Relaxed crystal structures

CrO2F2 (P21/c), relaxed in r2SCAN+rVV10:
{"group": "P2_1/c", "cell": {"a": 5.717, "b": 4.853, "c": 8.823, "beta": 93.06}, "sites": [["Cr", "4e", 0.1924, 0.0574, 0.3749], ["O", "4e", 0.3049, 0.1755, 0.9409], ["O", "4e", 0.3969, 0.6126, 0.8133], ["F", "4e", 0.0456, 0.1759, 0.2056], ["F", "4e", 0.1527, 0.6398, 0.0474]]}

CrF3 (Fddd), relaxed in r2SCAN+rVV10:
{"group": "Fddd", "origin": 2, "cell": {"a": 5.561, "b": 8.368, "c": 17.736}, "sites": [["Cr", "16g", 0.125, 0.125, 0.7077], ["F", "16e", 0.8464, 0.125, 0.125], ["F", "32h", 0.6339, 0.3532, 0.0342]]}

CrF3 (I4132), relaxed in r2SCAN+rVV10:
{"group": "I4_132", "cell": {"a": 8.299}, "sites": [["Cr", "8a", 0.125, 0.125, 0.125], ["F", "24g", 0.125, 0.105, 0.355]]}

Cr2O3F3 (Fdd2), relaxed in r2SCAN+rVV10:
{"group": "Fdd2", "cell": {"a": 8.142, "b": 17.063, "c": 5.474}, "sites": [["Cr", "16b", 0.2598, 0.8333, 0.25], ["O", "8a", 0, 0, 0.6898], ["F", "8a", 0, 0, 0.2558], ["O", "16b", 0.2249, 0.9058, 0.4725], ["F", "16b", 0.0222, 0.8439, 0.2255]]}

Cr2OF5 (Fdd2), relaxed in r2SCAN+rVV10:
{"group": "Fdd2", "cell": {"a": 8.228, "b": 17.674, "c": 5.539}, "sites": [["Cr", "16b", 0.245, 0.8285, 0.25], ["O", "8a", 0, 0, 0.6981], ["F", "8a", 0, 0, 0.262], ["F", "16b", 0.2255, 0.9076, 0.4844], ["F", "16b", 0.0188, 0.8418, 0.2467]]}
